Relaxed surfaces of SbPd4Te2Hg2 (P63/mmc)

Miller indices refer to the conventional cell with roughly a = 4.1 Å, c = 26.0 Å. A slab's termination, or an adsorbate's site, needn't be the most stable one. Unless it was free, the lattice is the bulk crystal's, which may come from another functional.

A (0001) slab (4 Hg, 8 Pd, 2 Sb and 4 Te atoms), relaxed in RPBE:
18
Lattice="4.2126 0 0 -2.1063 3.6482 0 0 0 39.186" pbc="T T F"
Hg 2.106 1.216 7.033
Pd 0 2.432 8.626
Te 0 0 10.059
Pd 0 2.432 11.51
Sb 2.106 1.216 12.917
Pd 0 2.432 14.34
Te 0 0 15.863
Pd 0 2.432 17.208
Hg 2.106 1.216 18.732
Hg 0 2.432 20.454
Pd 2.106 1.216 21.978
Te 0 0 23.323
Pd 2.106 1.216 24.846
Sb 0 2.432 26.269
Pd 2.106 1.216 27.676
Te 0 0 29.127
Pd 2.106 1.216 30.559
Hg 0 2.432 32.153

A (0001) slab with O added as an adsorbate (12 Hg, 1 O, 24 Pd, 6 Sb and 12 Te atoms), relaxed in RPBE with the first 27 atoms held:
55
Lattice="0 7.2964 0 -6.3188 3.6482 0 0 0 39.186" pbc="T T F"
Hg -2.106 1.216 5.783
Hg -4.213 4.864 5.783
Hg 0 4.864 5.783
Pd -4.213 2.432 7.376
Pd 0 2.432 7.376
Pd -2.106 6.08 7.376
Te 0 0 8.809
Te -2.106 3.648 8.809
Te -4.213 7.296 8.809
Pd -4.213 2.432 10.26
Pd 0 2.432 10.26
Pd -2.106 6.08 10.26
Sb -2.106 1.216 11.667
Sb -4.213 4.864 11.667
Sb 0 4.864 11.667
Pd -4.213 2.432 13.09
Pd 0 2.432 13.09
Pd -2.106 6.08 13.09
Te 0 0 14.613
Te -2.106 3.648 14.613
Te -4.213 7.296 14.613
Pd -4.213 2.432 15.958
Pd 0 2.432 15.958
Pd -2.106 6.08 15.958
Hg -2.106 1.216 17.482
Hg -4.213 4.864 17.482
Hg 0 4.864 17.482
Hg -6.256 6.029 19.197
Hg -2.106 6.16 19.183
Hg -4.275 9.677 19.197
Pd -4.019 4.763 20.709
Pd -0.193 4.763 20.709
Pd -2.107 1.42 20.759
Te -6.31 3.65 21.88
Te -4.222 7.298 21.882
Te -2.107 3.664 22.337
Pd -4.276 5.032 23.547
Pd -6.258 8.682 23.547
Pd -2.107 8.371 23.629
Sb -4.159 2.434 24.998
Sb -0.054 2.433 24.999
Sb -2.107 6.064 25.113
Pd -4.3 4.816 26.299
Pd -6.232 8.464 26.299
Pd -2.107 1.229 26.523
Te -4.259 7.051 27.925
Te -6.274 10.701 27.925
Te -2.106 2.858 28.725
Pd -4.029 4.57 29.052
Pd -0.184 4.571 29.052
Pd -2.106 6.693 29.582
O -2.107 1.505 30.11
Hg -4.787 4.357 31.795
Hg -5.747 8.005 31.796
Hg -2.115 6.863 32.646

A (0001) slab with O added as an adsorbate (12 Hg, 1 O, 24 Pd, 6 Sb and 12 Te atoms), relaxed in RPBE with the first 27 atoms held:
55
Lattice="0 7.2964 0 -6.3188 3.6482 0 0 0 39.186" pbc="T T F"
Hg -2.106 1.216 5.783
Hg -4.213 4.864 5.783
Hg 0 4.864 5.783
Pd -4.213 2.432 7.376
Pd 0 2.432 7.376
Pd -2.106 6.08 7.376
Te 0 0 8.809
Te -2.106 3.648 8.809
Te -4.213 7.296 8.809
Pd -4.213 2.432 10.26
Pd 0 2.432 10.26
Pd -2.106 6.08 10.26
Sb -2.106 1.216 11.667
Sb -4.213 4.864 11.667
Sb 0 4.864 11.667
Pd -4.213 2.432 13.09
Pd 0 2.432 13.09
Pd -2.106 6.08 13.09
Te 0 0 14.613
Te -2.106 3.648 14.613
Te -4.213 7.296 14.613
Pd -4.213 2.432 15.958
Pd 0 2.432 15.958
Pd -2.106 6.08 15.958
Hg -2.106 1.216 17.482
Hg -4.213 4.864 17.482
Hg 0 4.864 17.482
Hg -6.288 6.099 19.196
Hg -2.146 6.103 19.197
Hg -4.214 9.693 19.196
Pd -2.034 1.258 20.719
Pd -4.213 4.781 20.719
Pd -0.077 4.909 20.714
Te -4.219 7.3 21.89
Te -6.316 3.648 22.133
Te -2.105 3.646 22.133
Pd -4.195 4.936 23.588
Pd -6.25 8.472 23.579
Pd -2.16 8.461 23.588
Sb -4.197 2.436 24.985
Sb -6.314 6.065 24.985
Sb -2.129 6.093 25.017
Pd -0.039 4.887 26.387
Pd -2.113 1.222 26.455
Pd -4.221 4.867 26.455
Te -4.274 7.332 27.637
Te -6.263 3.646 27.883
Te -2.076 3.601 27.883
Pd -0.197 4.978 29.23
Pd -1.602 1.415 29.429
Pd -4.133 4.328 29.429
Hg -2.417 6.26 30.646
Hg -5.64 6.06 30.895
Hg -3.856 9.151 30.895
O -5.927 8.286 31.256

A (0001) slab (12 Hg, 24 Pd, 6 Sb and 12 Te atoms), relaxed in RPBE with the first 27 atoms held:
54
Lattice="0 7.2964 0 -6.3188 3.6482 0 0 0 39.186" pbc="T T F"
Hg -2.106 1.216 5.783
Hg -4.213 4.864 5.783
Hg 0 4.864 5.783
Pd -4.213 2.432 7.376
Pd 0 2.432 7.376
Pd -2.106 6.08 7.376
Te 0 0 8.809
Te -2.106 3.648 8.809
Te -4.213 7.296 8.809
Pd -4.213 2.432 10.26
Pd 0 2.432 10.26
Pd -2.106 6.08 10.26
Sb -2.106 1.216 11.667
Sb -4.213 4.864 11.667
Sb 0 4.864 11.667
Pd -4.213 2.432 13.09
Pd 0 2.432 13.09
Pd -2.106 6.08 13.09
Te 0 0 14.613
Te -2.106 3.648 14.613
Te -4.213 7.296 14.613
Pd -4.213 2.432 15.958
Pd 0 2.432 15.958
Pd -2.106 6.08 15.958
Hg -2.106 1.216 17.482
Hg -4.213 4.864 17.482
Hg 0 4.864 17.482
Hg -6.286 6.094 19.192
Hg -2.141 6.1 19.19
Hg -4.208 9.694 19.192
Pd -2.028 1.254 20.726
Pd -4.206 4.778 20.726
Pd -0.072 4.906 20.707
Te -4.211 7.295 21.868
Te -6.311 3.644 22.13
Te -2.099 3.644 22.13
Pd -4.191 4.935 23.597
Pd -6.269 8.484 23.563
Pd -2.157 8.458 23.597
Sb -4.198 2.435 24.991
Sb -6.314 6.066 24.991
Sb -2.129 6.093 25.033
Pd -0.029 4.881 26.359
Pd -2.091 1.239 26.463
Pd -4.224 4.839 26.463
Te -4.257 7.322 27.607
Te -6.265 3.62 27.899
Te -2.055 3.615 27.899
Pd -0.062 4.9 29.278
Pd -1.523 1.481 29.464
Pd -4.15 4.227 29.464
Hg -2.369 6.232 30.586
Hg -5.653 6.238 30.907
Hg -4.017 9.073 30.907

A (0001) slab with O2H added as an adsorbate (1 H, 12 Hg, 2 O, 24 Pd, 6 Sb and 12 Te atoms), relaxed in RPBE with the first 27 atoms held:
57
Lattice="0 7.2964 0 -6.3188 3.6482 0 0 0 39.186" pbc="T T F"
Hg -2.106 1.216 5.783
Hg -4.213 4.864 5.783
Hg 0 4.864 5.783
Pd -4.213 2.432 7.376
Pd 0 2.432 7.376
Pd -2.106 6.08 7.376
Te 0 0 8.809
Te -2.106 3.648 8.809
Te -4.213 7.296 8.809
Pd -4.213 2.432 10.26
Pd 0 2.432 10.26
Pd -2.106 6.08 10.26
Sb -2.106 1.216 11.667
Sb -4.213 4.864 11.667
Sb 0 4.864 11.667
Pd -4.213 2.432 13.09
Pd 0 2.432 13.09
Pd -2.106 6.08 13.09
Te 0 0 14.613
Te -2.106 3.648 14.613
Te -4.213 7.296 14.613
Pd -4.213 2.432 15.958
Pd 0 2.432 15.958
Pd -2.106 6.08 15.958
Hg -2.106 1.216 17.482
Hg -4.213 4.864 17.482
Hg 0 4.864 17.482
Hg -0.003 2.497 19.195
Hg -2.16 6.068 19.186
Hg -4.163 9.669 19.189
Pd -4.352 4.743 20.696
Pd -1.939 1.143 20.762
Pd -0.034 5.056 20.753
Te -4.233 7.294 21.787
Te -2.109 3.641 21.947
Te -6.283 3.674 22.313
Pd -2.086 1.401 23.644
Pd -4.176 4.957 23.569
Pd -6.066 8.404 23.604
Sb -1.988 6.105 24.783
Sb -4.11 2.474 25.13
Sb -6.243 6.128 25.144
Pd -4.029 4.987 26.362
Pd -0.027 5.054 26.425
Pd -1.936 8.292 26.434
Te -4.218 7.373 27.671
Te -2.094 3.926 27.946
Te -0.226 7.12 28.33
Pd -2.218 1.511 29.236
Pd -4.347 4.811 29.249
Pd -1.272 5.277 30.042
Hg -0.071 2.608 30.715
Hg -4.177 2.502 30.909
Hg -3.416 6.861 31.125
O -0.195 6.13 31.715
O -0.395 5.375 32.971
H -0.759 6.085 33.534

A (0001) slab (12 Hg, 24 Pd, 6 Sb and 12 Te atoms), relaxed in RPBE with the first 27 atoms held:
54
Lattice="0 7.2964 0 -6.3188 3.6482 0 0 0 39.186" pbc="T T F"
Hg -2.106 1.216 5.783
Hg -4.213 4.864 5.783
Hg 0 4.864 5.783
Pd -4.213 2.432 7.376
Pd 0 2.432 7.376
Pd -2.106 6.08 7.376
Te 0 0 8.809
Te -2.106 3.648 8.809
Te -4.213 7.296 8.809
Pd -4.213 2.432 10.26
Pd 0 2.432 10.26
Pd -2.106 6.08 10.26
Sb -2.106 1.216 11.667
Sb -4.213 4.864 11.667
Sb 0 4.864 11.667
Pd -4.213 2.432 13.09
Pd 0 2.432 13.09
Pd -2.106 6.08 13.09
Te 0 0 14.613
Te -2.106 3.648 14.613
Te -4.213 7.296 14.613
Pd -4.213 2.432 15.958
Pd 0 2.432 15.958
Pd -2.106 6.08 15.958
Hg -2.106 1.216 17.482
Hg -4.213 4.864 17.482
Hg 0 4.864 17.482
Hg -4.186 2.44 19.19
Hg -0.02 2.459 19.19
Hg -2.109 6.05 19.189
Pd -4.28 4.887 20.71
Pd -2.083 8.444 20.709
Pd -6.266 8.568 20.732
Te -2.101 3.653 21.894
Te -6.314 3.656 22.144
Te -4.205 7.301 22.094
Pd -2.085 1.252 23.567
Pd -0.082 4.815 23.61
Pd -4.168 4.892 23.568
Sb -4.246 9.713 24.933
Sb -0.02 2.46 25.045
Sb -2.097 6.056 25.045
Pd -4.27 4.829 26.362
Pd -2.156 8.487 26.362
Pd -6.286 8.54 26.532
Te -2.158 3.623 27.669
Te -4.141 7.359 27.934
Te -6.233 3.684 27.952
Pd -2.033 1.231 29.271
Pd -4.161 4.932 29.269
Pd -5.214 9.146 29.628
Hg -0.029 2.925 30.598
Hg -1.697 5.816 30.601
Hg -3.279 2.977 31.335
